Relaxed structures from a DFT study of an adlayer of atomic F on Si-terminated CoSi2(111)

They can include metastable forms and reference structures, such as a clean host or a free molecule. Learned potentials proposed many of the starting structures, and made any amorphous part.

A slab (Co36F9Si72), relaxed in rev-vdW-DF2 with the first 54 atoms held:
117
Lattice="11.3475 0 0 -5.6737 9.8272 0 0 0 27.5" pbc="T T F"
Si 0 2.184 6
Si 3.783 2.184 6
Si 7.565 2.184 6
Si -1.891 5.46 6
Si 1.891 5.46 6
Si 5.674 5.46 6
Si -3.782 8.735 6
Si 0 8.735 6
Si 3.783 8.735 6
Co 1.891 1.092 6.772
Co 5.674 1.092 6.772
Co 9.456 1.092 6.772
Co 0 4.368 6.772
Co 3.783 4.368 6.772
Co 7.565 4.368 6.772
Co -1.891 7.643 6.772
Co 1.891 7.643 6.772
Co 5.674 7.643 6.772
Si 0 0 7.544
Si 3.783 0 7.544
Si 7.565 0 7.544
Si -1.891 3.276 7.544
Si 1.891 3.276 7.544
Si 5.674 3.276 7.544
Si -3.783 6.552 7.544
Si 0 6.552 7.544
Si 3.783 6.552 7.544
Si 1.891 1.092 9.088
Si 5.674 1.092 9.088
Si 9.456 1.092 9.088
Si 0 4.368 9.088
Si 3.783 4.368 9.088
Si 7.565 4.368 9.088
Si -1.891 7.643 9.088
Si 1.891 7.643 9.088
Si 5.674 7.643 9.088
Co 0 0 9.861
Co 3.783 0 9.861
Co 7.565 0 9.861
Co -1.891 3.276 9.861
Co 1.891 3.276 9.861
Co 5.674 3.276 9.861
Co -3.783 6.552 9.861
Co 0 6.552 9.861
Co 3.783 6.552 9.861
Si 0 2.184 10.633
Si 3.783 2.184 10.633
Si 7.565 2.184 10.633
Si -1.891 5.46 10.633
Si 1.891 5.46 10.633
Si 5.674 5.46 10.633
Si -3.782 8.735 10.633
Si 0 8.735 10.633
Si 3.783 8.735 10.633
Si 5.658 3.254 12.131
Si 9.461 3.263 12.145
Si 3.815 6.551 12.133
Si -1.916 9.793 12.14
Si 1.888 9.801 12.133
Si 1.858 3.246 12.154
Si -0.025 6.505 12.164
Si 7.576 6.519 12.154
Si 5.672 9.822 12.155
Co 1.893 5.442 12.894
Co 3.739 2.146 12.99
Co 7.519 2.143 12.99
Co 5.668 5.426 13.03
Co -3.803 8.698 13.032
Co -0.032 8.695 12.979
Co 3.768 8.726 13.027
Co -0.032 2.202 13.077
Co -1.881 5.404 13.083
Si 5.635 1.061 13.5
Si 3.76 4.35 13.492
Si 1.887 7.609 13.495
Si 1.862 1.071 13.565
Si 9.447 1.084 13.55
Si 7.562 4.343 13.551
Si -1.902 7.613 13.588
Si 5.659 7.621 13.558
Si 0.078 4.396 13.722
Si 8.164 2.512 15.196
Si 4.45 2.558 15.249
Si 2.481 5.754 15.225
Si 0.67 9.108 15.216
Si -1.215 5.827 15.339
Si 6.387 5.805 15.319
Si -3.107 9.105 15.332
Si 4.456 9.15 15.327
Si 0.688 2.568 15.352
Co 6.329 1.448 15.592
Co 2.59 1.472 15.634
Co 4.465 4.763 15.567
Co 2.583 7.994 15.587
Co 6.356 8.014 15.641
Co 10.114 1.562 15.681
Co 8.31 4.671 15.689
Co -1.191 8.028 15.695
Co 0.687 4.752 15.988
Si 0.717 7.005 16.533
Si 0.681 0.401 16.627
Si 4.483 0.403 16.627
Si 8.215 0.363 16.583
Si 6.321 3.638 16.595
Si -3.098 6.905 16.636
Si 4.46 6.914 16.578
Si 2.689 3.642 16.658
Si -1.691 3.373 17.128
F -0.37 4.127 17.809
F 8.133 0.205 18.179
F 0.652 0.367 18.233
F 4.455 0.387 18.233
F 6.168 3.62 18.191
F -3.135 6.897 18.242
F 4.393 6.884 18.184
F 2.718 3.599 18.265
F 8.917 2.933 18.481

A slab (Co36F10Si72), relaxed in rev-vdW-DF2 with the first 54 atoms held:
118
Lattice="11.3475 0 0 -5.6737 9.8272 0 0 0 27.5" pbc="T T F"
Si 0 2.184 6
Si 3.783 2.184 6
Si 7.565 2.184 6
Si -1.891 5.46 6
Si 1.891 5.46 6
Si 5.674 5.46 6
Si -3.782 8.735 6
Si 0 8.735 6
Si 3.783 8.735 6
Co 1.891 1.092 6.772
Co 5.674 1.092 6.772
Co 9.456 1.092 6.772
Co 0 4.368 6.772
Co 3.783 4.368 6.772
Co 7.565 4.368 6.772
Co -1.891 7.643 6.772
Co 1.891 7.643 6.772
Co 5.674 7.643 6.772
Si 0 0 7.544
Si 3.783 0 7.544
Si 7.565 0 7.544
Si -1.891 3.276 7.544
Si 1.891 3.276 7.544
Si 5.674 3.276 7.544
Si -3.783 6.552 7.544
Si 0 6.552 7.544
Si 3.783 6.552 7.544
Si 1.891 1.092 9.088
Si 5.674 1.092 9.088
Si 9.456 1.092 9.088
Si 0 4.368 9.088
Si 3.783 4.368 9.088
Si 7.565 4.368 9.088
Si -1.891 7.643 9.088
Si 1.891 7.643 9.088
Si 5.674 7.643 9.088
Co 0 0 9.861
Co 3.783 0 9.861
Co 7.565 0 9.861
Co -1.891 3.276 9.861
Co 1.891 3.276 9.861
Co 5.674 3.276 9.861
Co -3.783 6.552 9.861
Co 0 6.552 9.861
Co 3.783 6.552 9.861
Si 0 2.184 10.633
Si 3.783 2.184 10.633
Si 7.565 2.184 10.633
Si -1.891 5.46 10.633
Si 1.891 5.46 10.633
Si 5.674 5.46 10.633
Si -3.782 8.735 10.633
Si 0 8.735 10.633
Si 3.783 8.735 10.633
Si 5.664 3.247 12.145
Si 1.897 3.25 12.14
Si 9.46 3.263 12.136
Si 0.002 6.534 12.147
Si 3.77 6.521 12.14
Si 7.563 6.525 12.134
Si -1.883 9.81 12.137
Si 1.875 9.806 12.148
Si 5.671 9.813 12.131
Co -0.013 2.162 13.01
Co 3.777 2.15 13.042
Co 7.551 2.172 12.986
Co -1.914 5.432 13.021
Co 1.882 5.424 13.031
Co 5.655 5.43 13.014
Co -3.794 8.712 13
Co -0.011 8.727 13.048
Co 3.756 8.708 12.996
Si 1.882 1.076 13.529
Si 9.448 1.079 13.517
Si -0.008 4.357 13.547
Si -1.89 7.622 13.525
Si 5.662 7.641 13.502
Si 5.698 1.086 13.613
Si 3.786 4.349 13.572
Si 7.558 4.347 13.556
Si 1.883 7.617 13.553
Si 6.412 5.921 15.191
Si 0.727 2.587 15.305
Si 4.491 2.588 15.287
Si 8.289 2.557 15.253
Si -1.203 5.82 15.328
Si 2.654 5.833 15.328
Si -3.045 9.128 15.255
Si 0.736 9.143 15.335
Si 4.516 9.125 15.26
Co 2.623 1.49 15.599
Co 10.204 1.495 15.584
Co 0.744 4.78 15.617
Co -1.138 8.029 15.589
Co 2.643 8.035 15.606
Co 6.428 8.074 15.572
Co 8.235 4.743 15.685
Co 4.602 4.766 15.676
Co 6.383 1.475 15.751
Si 4.444 0.348 16.613
Si 0.75 0.41 16.608
Si 8.376 0.362 16.596
Si -1.166 3.656 16.618
Si 2.638 3.677 16.623
Si -3.045 7 16.613
Si 0.751 6.956 16.613
Si 4.554 6.984 16.609
Si 6.433 4.205 17.093
F 6.416 2.627 17.633
F 4.435 0.346 18.217
F 0.705 0.385 18.212
F 8.305 0.399 18.199
F -1.187 3.608 18.223
F 2.608 3.626 18.227
F 0.715 6.939 18.218
F 4.481 7.047 18.209
F -3.006 7.057 18.214
F 6.441 4.949 18.509

A slab (Co36F10Si72), relaxed in rev-vdW-DF2 with the first 54 atoms held:
118
Lattice="11.3475 0 0 -5.6737 9.8272 0 0 0 27.5" pbc="T T F"
Si 0 2.184 6
Si 3.783 2.184 6
Si 7.565 2.184 6
Si -1.891 5.46 6
Si 1.891 5.46 6
Si 5.674 5.46 6
Si -3.782 8.735 6
Si 0 8.735 6
Si 3.783 8.735 6
Co 1.891 1.092 6.772
Co 5.674 1.092 6.772
Co 9.456 1.092 6.772
Co 0 4.368 6.772
Co 3.783 4.368 6.772
Co 7.565 4.368 6.772
Co -1.891 7.643 6.772
Co 1.891 7.643 6.772
Co 5.674 7.643 6.772
Si 0 0 7.544
Si 3.783 0 7.544
Si 7.565 0 7.544
Si -1.891 3.276 7.544
Si 1.891 3.276 7.544
Si 5.674 3.276 7.544
Si -3.783 6.552 7.544
Si 0 6.552 7.544
Si 3.783 6.552 7.544
Si 1.891 1.092 9.088
Si 5.674 1.092 9.088
Si 9.456 1.092 9.088
Si 0 4.368 9.088
Si 3.783 4.368 9.088
Si 7.565 4.368 9.088
Si -1.891 7.643 9.088
Si 1.891 7.643 9.088
Si 5.674 7.643 9.088
Co 0 0 9.861
Co 3.783 0 9.861
Co 7.565 0 9.861
Co -1.891 3.276 9.861
Co 1.891 3.276 9.861
Co 5.674 3.276 9.861
Co -3.783 6.552 9.861
Co 0 6.552 9.861
Co 3.783 6.552 9.861
Si 0 2.184 10.633
Si 3.783 2.184 10.633
Si 7.565 2.184 10.633
Si -1.891 5.46 10.633
Si 1.891 5.46 10.633
Si 5.674 5.46 10.633
Si -3.782 8.735 10.633
Si 0 8.735 10.633
Si 3.783 8.735 10.633
Si 1.892 3.256 12.139
Si 5.656 3.254 12.144
Si 9.446 3.254 12.133
Si -3.769 6.538 12.141
Si 0.004 6.526 12.145
Si 3.772 6.513 12.144
Si -1.893 9.811 12.144
Si 1.882 9.801 12.135
Si 5.67 9.798 12.132
Co -0.035 2.146 12.994
Co 3.759 2.177 13.042
Co 7.541 2.155 13.004
Co -1.891 5.432 13.023
Co 1.889 5.417 13.046
Co 5.659 5.431 12.987
Co -3.791 8.721 13.023
Co -0.018 8.708 13.02
Co 3.761 8.701 13.001
Si 1.887 1.081 13.543
Si 5.661 1.075 13.542
Si 9.434 1.063 13.519
Si 0.002 4.347 13.546
Si 7.561 4.358 13.518
Si 1.882 7.619 13.544
Si 5.676 7.621 13.516
Si 3.796 4.36 13.637
Si -1.898 7.624 13.557
Si 0.642 2.533 15.198
Si 4.525 2.578 15.295
Si 8.29 2.585 15.256
Si -1.113 5.838 15.322
Si 6.384 5.845 15.307
Si 2.623 5.873 15.3
Si 0.721 9.129 15.306
Si 4.513 9.127 15.254
Si -3.045 9.187 15.323
Co 6.426 1.492 15.6
Co 10.156 1.471 15.603
Co 8.324 4.787 15.576
Co -1.157 8.044 15.626
Co 2.633 8.062 15.601
Co 6.438 8.056 15.572
Co 2.604 1.592 15.653
Co 0.811 4.702 15.657
Co 4.544 4.785 15.78
Si 0.715 0.396 16.601
Si 4.523 0.437 16.62
Si 8.31 0.412 16.625
Si -1.173 3.667 16.602
Si 6.511 3.669 16.606
Si 0.767 6.945 16.62
Si -3.03 6.967 16.599
Si 4.557 7.047 16.606
Si 2.198 3.433 17.076
F 3.555 4.212 17.666
F 0.648 0.291 18.199
F 4.496 0.417 18.225
F 8.261 0.378 18.228
F -1.293 3.65 18.2
F 6.455 3.65 18.209
F -3.098 6.92 18.202
F 0.736 6.925 18.225
F 4.526 7.004 18.209
F 1.52 3.035 18.471

A slab (Co36F11Si72), relaxed in rev-vdW-DF2 with the first 54 atoms held:
119
Lattice="11.3475 0 0 -5.6737 9.8272 0 0 0 27.5" pbc="T T F"
Si 0 2.184 6
Si 3.783 2.184 6
Si 7.565 2.184 6
Si -1.891 5.46 6
Si 1.891 5.46 6
Si 5.674 5.46 6
Si -3.782 8.735 6
Si 0 8.735 6
Si 3.783 8.735 6
Co 1.891 1.092 6.772
Co 5.674 1.092 6.772
Co 9.456 1.092 6.772
Co 0 4.368 6.772
Co 3.783 4.368 6.772
Co 7.565 4.368 6.772
Co -1.891 7.643 6.772
Co 1.891 7.643 6.772
Co 5.674 7.643 6.772
Si 0 0 7.544
Si 3.783 0 7.544
Si 7.565 0 7.544
Si -1.891 3.276 7.544
Si 1.891 3.276 7.544
Si 5.674 3.276 7.544
Si -3.783 6.552 7.544
Si 0 6.552 7.544
Si 3.783 6.552 7.544
Si 1.891 1.092 9.088
Si 5.674 1.092 9.088
Si 9.456 1.092 9.088
Si 0 4.368 9.088
Si 3.783 4.368 9.088
Si 7.565 4.368 9.088
Si -1.891 7.643 9.088
Si 1.891 7.643 9.088
Si 5.674 7.643 9.088
Co 0 0 9.861
Co 3.783 0 9.861
Co 7.565 0 9.861
Co -1.891 3.276 9.861
Co 1.891 3.276 9.861
Co 5.674 3.276 9.861
Co -3.783 6.552 9.861
Co 0 6.552 9.861
Co 3.783 6.552 9.861
Si 0 2.184 10.633
Si 3.783 2.184 10.633
Si 7.565 2.184 10.633
Si -1.891 5.46 10.633
Si 1.891 5.46 10.633
Si 5.674 5.46 10.633
Si -3.782 8.735 10.633
Si 0 8.735 10.633
Si 3.783 8.735 10.633
Si -1.878 3.264 12.138
Si 1.914 3.262 12.137
Si 5.694 3.252 12.142
Si -3.758 6.532 12.146
Si 0.013 6.529 12.139
Si 3.808 6.524 12.134
Si -5.64 9.821 12.138
Si -1.867 9.817 12.141
Si 1.906 9.819 12.127
Co 0.033 2.181 12.999
Co 3.804 2.173 13.018
Co 7.583 2.161 13.028
Co -1.867 5.428 13.042
Co 1.925 5.432 13.019
Co 5.696 5.431 13.026
Co -3.752 8.732 13.027
Co 0.019 8.73 13.025
Co 3.813 8.719 12.985
Si 9.475 1.089 13.508
Si -1.884 7.624 13.528
Si 1.902 7.641 13.488
Si 5.691 7.641 13.51
Si 1.89 1.092 13.579
Si 5.668 1.089 13.581
Si 0.013 4.361 13.565
Si 3.79 4.355 13.58
Si 7.565 4.36 13.571
Si 3.084 2.589 15.237
Si 1.196 5.894 15.21
Si 4.92 5.908 15.211
Si 3.045 9.136 15.22
Si -0.722 2.578 15.254
Si 6.853 2.603 15.28
Si -4.518 9.149 15.291
Si -0.734 9.14 15.283
Si -2.613 5.814 15.352
Co 8.719 1.506 15.573
Co -2.652 8.027 15.577
Co 1.136 8.064 15.552
Co 4.917 8.075 15.564
Co 1.18 1.489 15.691
Co 4.967 1.472 15.699
Co -0.678 4.766 15.689
Co 3.044 4.762 15.735
Co 6.756 4.781 15.673
Si 3.051 0.311 16.578
Si 6.888 0.363 16.592
Si 10.531 0.378 16.58
Si 8.72 3.659 16.625
Si -0.748 6.995 16.604
Si 3.019 7.026 16.595
Si 6.79 6.986 16.6
Si 1.137 4.204 17.084
Si 4.874 4.212 17.09
F 1.164 2.622 17.602
F 4.919 2.633 17.614
F 3.098 0.372 18.18
F 6.903 0.366 18.196
F 10.625 0.414 18.181
F 8.747 3.586 18.229
F -0.771 7.071 18.205
F 6.865 7.054 18.201
F 3.034 7.15 18.192
F 1.141 4.937 18.506
F 4.895 4.95 18.509

A slab (Co36F11Si72), relaxed in rev-vdW-DF2 with the first 54 atoms held:
119
Lattice="11.3475 0 0 -5.6737 9.8272 0 0 0 27.5" pbc="T T F"
Si 0 2.184 6
Si 3.783 2.184 6
Si 7.565 2.184 6
Si -1.891 5.46 6
Si 1.891 5.46 6
Si 5.674 5.46 6
Si -3.782 8.735 6
Si 0 8.735 6
Si 3.783 8.735 6
Co 1.891 1.092 6.772
Co 5.674 1.092 6.772
Co 9.456 1.092 6.772
Co 0 4.368 6.772
Co 3.783 4.368 6.772
Co 7.565 4.368 6.772
Co -1.891 7.643 6.772
Co 1.891 7.643 6.772
Co 5.674 7.643 6.772
Si 0 0 7.544
Si 3.783 0 7.544
Si 7.565 0 7.544
Si -1.891 3.276 7.544
Si 1.891 3.276 7.544
Si 5.674 3.276 7.544
Si -3.783 6.552 7.544
Si 0 6.552 7.544
Si 3.783 6.552 7.544
Si 1.891 1.092 9.088
Si 5.674 1.092 9.088
Si 9.456 1.092 9.088
Si 0 4.368 9.088
Si 3.783 4.368 9.088
Si 7.565 4.368 9.088
Si -1.891 7.643 9.088
Si 1.891 7.643 9.088
Si 5.674 7.643 9.088
Co 0 0 9.861
Co 3.783 0 9.861
Co 7.565 0 9.861
Co -1.891 3.276 9.861
Co 1.891 3.276 9.861
Co 5.674 3.276 9.861
Co -3.783 6.552 9.861
Co 0 6.552 9.861
Co 3.783 6.552 9.861
Si 0 2.184 10.633
Si 3.783 2.184 10.633
Si 7.565 2.184 10.633
Si -1.891 5.46 10.633
Si 1.891 5.46 10.633
Si 5.674 5.46 10.633
Si -3.782 8.735 10.633
Si 0 8.735 10.633
Si 3.783 8.735 10.633
Si 5.667 3.247 12.138
Si -1.875 3.259 12.138
Si -0.011 6.533 12.144
Si 3.776 6.535 12.134
Si 7.576 6.527 12.132
Si -1.896 9.807 12.137
Si 1.883 9.8 12.138
Si 5.671 9.818 12.142
Si 1.878 3.258 12.155
Co 7.563 2.148 12.985
Co 3.769 2.154 13.031
Co -1.897 5.429 13.035
Co 5.653 5.425 12.989
Co 1.867 5.456 12.991
Co -3.791 8.705 13.014
Co -0.022 8.717 13.031
Co 3.758 8.706 13.009
Co -0.022 2.171 13.061
Si 1.879 1.073 13.536
Si 9.452 1.066 13.549
Si 7.557 4.345 13.506
Si 3.76 4.36 13.526
Si 5.675 7.617 13.5
Si 5.675 1.104 13.567
Si 0.023 4.36 13.621
Si -1.892 7.623 13.557
Si 1.887 7.628 13.576
Si 8.264 2.586 15.214
Si 4.52 9.076 15.202
Si 0.731 9.168 15.18
Si 4.511 2.578 15.294
Si -1.19 5.869 15.291
Si 2.579 5.862 15.269
Si 6.382 5.872 15.256
Si -3.037 9.119 15.28
Si 0.674 2.567 15.361
Co 2.615 1.501 15.587
Co 4.503 4.789 15.579
Co 8.283 4.774 15.575
Co 6.429 8.053 15.574
Co 10.131 1.433 15.678
Co 6.377 1.5 15.696
Co -1.104 8.046 15.664
Co 2.591 8.076 15.736
Co 0.681 4.733 15.77
Si 0.759 0.373 16.605
Si 4.437 0.397 16.604
Si -1.287 3.62 16.619
Si 2.67 3.65 16.59
Si 6.388 3.767 16.577
Si 4.522 6.941 16.6
Si -3.053 6.958 16.608
Si 8.765 0.179 17.088
Si 0.756 7.51 17.088
F 7.396 0.987 17.584
F 0.728 5.932 17.634
F 0.83 0.371 18.208
F 4.418 0.476 18.204
F -1.323 3.644 18.224
F 2.62 3.678 18.194
F 6.373 3.673 18.178
F 4.561 6.844 18.201
F -3.09 6.904 18.212
F 0.752 8.254 18.507
F 3.709 9.63 18.512

A slab (Co36F11Si72), relaxed in rev-vdW-DF2 with the first 54 atoms held:
119
Lattice="11.3475 0 0 -5.6737 9.8272 0 0 0 27.5" pbc="T T F"
Si 0 2.184 6
Si 3.783 2.184 6
Si 7.565 2.184 6
Si -1.891 5.46 6
Si 1.891 5.46 6
Si 5.674 5.46 6
Si -3.782 8.735 6
Si 0 8.735 6
Si 3.783 8.735 6
Co 1.891 1.092 6.772
Co 5.674 1.092 6.772
Co 9.456 1.092 6.772
Co 0 4.368 6.772
Co 3.783 4.368 6.772
Co 7.565 4.368 6.772
Co -1.891 7.643 6.772
Co 1.891 7.643 6.772
Co 5.674 7.643 6.772
Si 0 0 7.544
Si 3.783 0 7.544
Si 7.565 0 7.544
Si -1.891 3.276 7.544
Si 1.891 3.276 7.544
Si 5.674 3.276 7.544
Si -3.783 6.552 7.544
Si 0 6.552 7.544
Si 3.783 6.552 7.544
Si 1.891 1.092 9.088
Si 5.674 1.092 9.088
Si 9.456 1.092 9.088
Si 0 4.368 9.088
Si 3.783 4.368 9.088
Si 7.565 4.368 9.088
Si -1.891 7.643 9.088
Si 1.891 7.643 9.088
Si 5.674 7.643 9.088
Co 0 0 9.861
Co 3.783 0 9.861
Co 7.565 0 9.861
Co -1.891 3.276 9.861
Co 1.891 3.276 9.861
Co 5.674 3.276 9.861
Co -3.783 6.552 9.861
Co 0 6.552 9.861
Co 3.783 6.552 9.861
Si 0 2.184 10.633
Si 3.783 2.184 10.633
Si 7.565 2.184 10.633
Si -1.891 5.46 10.633
Si 1.891 5.46 10.633
Si 5.674 5.46 10.633
Si -3.782 8.735 10.633
Si 0 8.735 10.633
Si 3.783 8.735 10.633
Si -1.883 3.269 12.133
Si 1.922 3.258 12.134
Si 5.703 3.259 12.148
Si 0.013 6.524 12.134
Si 3.81 6.535 12.135
Si -5.639 9.805 12.141
Si -1.869 9.807 12.138
Si 1.91 9.819 12.137
Si -3.758 6.534 12.151
Co 0.026 2.177 12.974
Co 3.816 2.155 13.02
Co 7.59 2.181 13.04
Co -1.862 5.425 13.047
Co 1.921 5.436 13.004
Co 5.698 5.445 13.004
Co 0.019 8.705 13.016
Co 3.83 8.71 13.003
Co -3.755 8.732 13.05
Si 5.696 1.073 13.532
Si 9.469 1.08 13.501
Si 0.024 4.35 13.542
Si 3.792 4.361 13.545
Si -1.893 7.624 13.55
Si 1.915 7.65 13.502
Si 1.887 1.11 13.564
Si 7.552 4.37 13.609
Si 5.694 7.622 13.565
Si -0.707 2.545 15.213
Si 3.098 2.576 15.241
Si 1.186 5.928 15.184
Si -4.497 9.208 15.229
Si 6.863 2.602 15.336
Si -2.524 5.823 15.305
Si 4.941 5.808 15.279
Si -0.738 9.105 15.28
Si 3.116 9.088 15.281
Co 4.963 1.482 15.594
Co 8.72 1.473 15.566
Co 1.166 8.081 15.58
Co 1.198 1.504 15.718
Co -0.628 4.735 15.678
Co 2.985 4.757 15.654
Co -2.688 8.017 15.652
Co 5.018 8.006 15.681
Co 6.883 4.764 15.755
Si 3.121 0.366 16.598
Si 6.829 0.405 16.603
Si 10.564 0.392 16.584
Si 4.882 3.633 16.597
Si 8.836 3.596 16.603
Si -0.719 6.985 16.613
Si 3.052 6.954 16.602
Si 1.161 4.204 17.076
Si 6.819 7.46 17.078
F 1.18 2.625 17.607
F 6.858 5.891 17.64
F 3.172 0.437 18.198
F 6.879 0.393 18.208
F 10.589 0.498 18.183
F 4.969 3.644 18.199
F 8.829 3.582 18.209
F -0.748 7.024 18.216
F 3.122 6.996 18.205
F 1.162 4.943 18.494
F -4.524 8.223 18.485

A slab (Co36F11Si72), relaxed in rev-vdW-DF2 with the first 54 atoms held:
119
Lattice="11.3475 0 0 -5.6737 9.8272 0 0 0 27.5" pbc="T T F"
Si 0 2.184 6
Si 3.783 2.184 6
Si 7.565 2.184 6
Si -1.891 5.46 6
Si 1.891 5.46 6
Si 5.674 5.46 6
Si -3.782 8.735 6
Si 0 8.735 6
Si 3.783 8.735 6
Co 1.891 1.092 6.772
Co 5.674 1.092 6.772
Co 9.456 1.092 6.772
Co 0 4.368 6.772
Co 3.783 4.368 6.772
Co 7.565 4.368 6.772
Co -1.891 7.643 6.772
Co 1.891 7.643 6.772
Co 5.674 7.643 6.772
Si 0 0 7.544
Si 3.783 0 7.544
Si 7.565 0 7.544
Si -1.891 3.276 7.544
Si 1.891 3.276 7.544
Si 5.674 3.276 7.544
Si -3.783 6.552 7.544
Si 0 6.552 7.544
Si 3.783 6.552 7.544
Si 1.891 1.092 9.088
Si 5.674 1.092 9.088
Si 9.456 1.092 9.088
Si 0 4.368 9.088
Si 3.783 4.368 9.088
Si 7.565 4.368 9.088
Si -1.891 7.643 9.088
Si 1.891 7.643 9.088
Si 5.674 7.643 9.088
Co 0 0 9.861
Co 3.783 0 9.861
Co 7.565 0 9.861
Co -1.891 3.276 9.861
Co 1.891 3.276 9.861
Co 5.674 3.276 9.861
Co -3.783 6.552 9.861
Co 0 6.552 9.861
Co 3.783 6.552 9.861
Si 0 2.184 10.633
Si 3.783 2.184 10.633
Si 7.565 2.184 10.633
Si -1.891 5.46 10.633
Si 1.891 5.46 10.633
Si 5.674 5.46 10.633
Si -3.782 8.735 10.633
Si 0 8.735 10.633
Si 3.783 8.735 10.633
Si 7.585 0.003 12.134
Si 5.682 3.26 12.134
Si 3.769 6.524 12.138
Si 1.867 3.232 12.154
Si -1.887 3.267 12.177
Si -0.045 6.505 12.164
Si -3.743 6.568 12.174
Si -5.647 9.804 12.177
Si -1.949 9.796 12.178
Co 3.766 2.183 12.905
Co 5.647 5.43 12.916
Co -0.031 8.713 12.864
Co 7.539 2.167 13.041
Co 1.859 5.408 12.97
Co 3.764 8.695 13.021
Co -0.016 2.132 13.067
Co -1.911 5.462 13.131
Co -3.779 8.724 13.165
Si 5.631 1.052 13.484
Si 1.833 7.635 13.464
Si 9.423 1.059 13.56
Si -0.001 4.34 13.63
Si 3.781 4.343 13.564
Si 7.533 4.368 13.562
Si 5.667 7.597 13.552
Si 1.96 1.124 13.743
Si -1.82 7.679 13.759
Si 4.246 2.391 15.213
Si 5.964 5.6 15.216
Si 2.412 5.855 15.177
Si 0.358 8.922 15.206
Si 4.369 8.977 15.305
Si 0.475 2.446 15.362
Si 8.072 2.559 15.352
Si -1.255 5.691 15.414
Si -3.259 9.11 15.446
Co 6.226 1.344 15.598
Co 2.404 8.017 15.584
Co 9.943 1.365 15.698
Co 8.049 4.823 15.744
Co 6.311 7.792 15.732
Co 0.709 4.609 15.832
Co 4.093 4.553 15.837
Co 2.359 1.424 16.005
Co -1.438 7.874 16.013
Si 8.067 0.302 16.62
Si 6.104 3.484 16.625
Si 4.25 6.865 16.625
Si 0.438 0.194 16.686
Si 4.422 0.349 16.667
Si -1.375 3.575 16.676
Si 0.65 6.86 16.66
Si -3.776 6.547 17.245
Si 2.406 4.086 17.357
F 2.38 2.51 17.896
F -2.443 7.309 17.89
F 8.004 0.259 18.225
F 6.12 3.36 18.227
F 4.165 7 18.221
F 0.359 0.167 18.29
F 4.413 0.351 18.273
F -1.437 3.52 18.281
F 0.568 6.991 18.26
F 6.837 6.108 18.595
F 2.414 4.842 18.762

A slab (Co36F13Si72), relaxed in rev-vdW-DF2 with the first 54 atoms held:
121
Lattice="11.3475 0 0 -5.6737 9.8272 0 0 0 27.5" pbc="T T F"
Si 0 2.184 6
Si 3.783 2.184 6
Si 7.565 2.184 6
Si -1.891 5.46 6
Si 1.891 5.46 6
Si 5.674 5.46 6
Si -3.782 8.735 6
Si 0 8.735 6
Si 3.783 8.735 6
Co 1.891 1.092 6.772
Co 5.674 1.092 6.772
Co 9.456 1.092 6.772
Co 0 4.368 6.772
Co 3.783 4.368 6.772
Co 7.565 4.368 6.772
Co -1.891 7.643 6.772
Co 1.891 7.643 6.772
Co 5.674 7.643 6.772
Si 0 0 7.544
Si 3.783 0 7.544
Si 7.565 0 7.544
Si -1.891 3.276 7.544
Si 1.891 3.276 7.544
Si 5.674 3.276 7.544
Si -3.783 6.552 7.544
Si 0 6.552 7.544
Si 3.783 6.552 7.544
Si 1.891 1.092 9.088
Si 5.674 1.092 9.088
Si 9.456 1.092 9.088
Si 0 4.368 9.088
Si 3.783 4.368 9.088
Si 7.565 4.368 9.088
Si -1.891 7.643 9.088
Si 1.891 7.643 9.088
Si 5.674 7.643 9.088
Co 0 0 9.861
Co 3.783 0 9.861
Co 7.565 0 9.861
Co -1.891 3.276 9.861
Co 1.891 3.276 9.861
Co 5.674 3.276 9.861
Co -3.783 6.552 9.861
Co 0 6.552 9.861
Co 3.783 6.552 9.861
Si 0 2.184 10.633
Si 3.783 2.184 10.633
Si 7.565 2.184 10.633
Si -1.891 5.46 10.633
Si 1.891 5.46 10.633
Si 5.674 5.46 10.633
Si -3.782 8.735 10.633
Si 0 8.735 10.633
Si 3.783 8.735 10.633
Si 1.911 3.253 12.138
Si -3.749 6.517 12.147
Si 0.008 6.523 12.146
Si 3.776 6.555 12.128
Si -5.651 9.818 12.138
Si -1.856 9.813 12.133
Si 7.602 0.028 12.155
Si 5.718 3.253 12.157
Si 9.457 3.268 12.152
Co 5.679 5.44 12.873
Co 0.018 2.167 13.025
Co 3.821 2.155 13.014
Co 1.918 5.422 13.026
Co -3.742 8.716 13.005
Co 0.046 8.726 13.002
Co 3.823 8.742 13.03
Co 7.598 2.218 13.116
Co -1.896 5.41 13.064
Si 1.888 1.071 13.538
Si 3.824 4.369 13.549
Si -1.863 7.626 13.525
Si 1.922 7.644 13.503
Si 5.693 7.595 13.487
Si 5.7 1.092 13.573
Si 9.46 1.097 13.617
Si 0.008 4.353 13.561
Si 7.474 4.431 13.768
Si 3.057 2.575 15.156
Si 5.205 5.7 15.208
Si 1.278 5.891 15.212
Si -4.481 9.135 15.237
Si -0.703 2.592 15.269
Si -2.503 5.874 15.291
Si -0.687 9.149 15.256
Si 3.111 9.13 15.304
Si 6.876 2.573 15.365
Co 4.979 7.955 15.55
Co -2.604 8.066 15.58
Co 1.19 8.056 15.569
Co 1.189 1.456 15.656
Co 4.946 1.54 15.673
Co 3.148 4.74 15.715
Co -0.57 4.776 15.686
Co 8.767 1.516 15.846
Co 7.064 4.759 16.058
Si 3.118 0.342 16.592
Si 6.812 0.342 16.636
Si 10.651 0.26 16.594
Si 3.145 6.937 16.588
Si -0.672 7.007 16.6
Si 6.865 7.076 16.63
Si 4.487 3.432 17.089
Si 1.251 4.177 17.052
F 1.259 2.573 17.505
F 8.508 4.284 17.647
F 5.831 4.225 17.705
Si 8.811 2.654 17.826
F 6.694 0.06 18.21
F 10.834 0.098 18.182
F 3.038 0.292 18.191
F 3.168 7.048 18.189
F -0.723 7.051 18.201
F 6.86 7.082 18.235
F 3.832 3.03 18.495
F 1.235 4.873 18.489
F -1.143 2.739 18.605
F 7.735 2.302 18.946
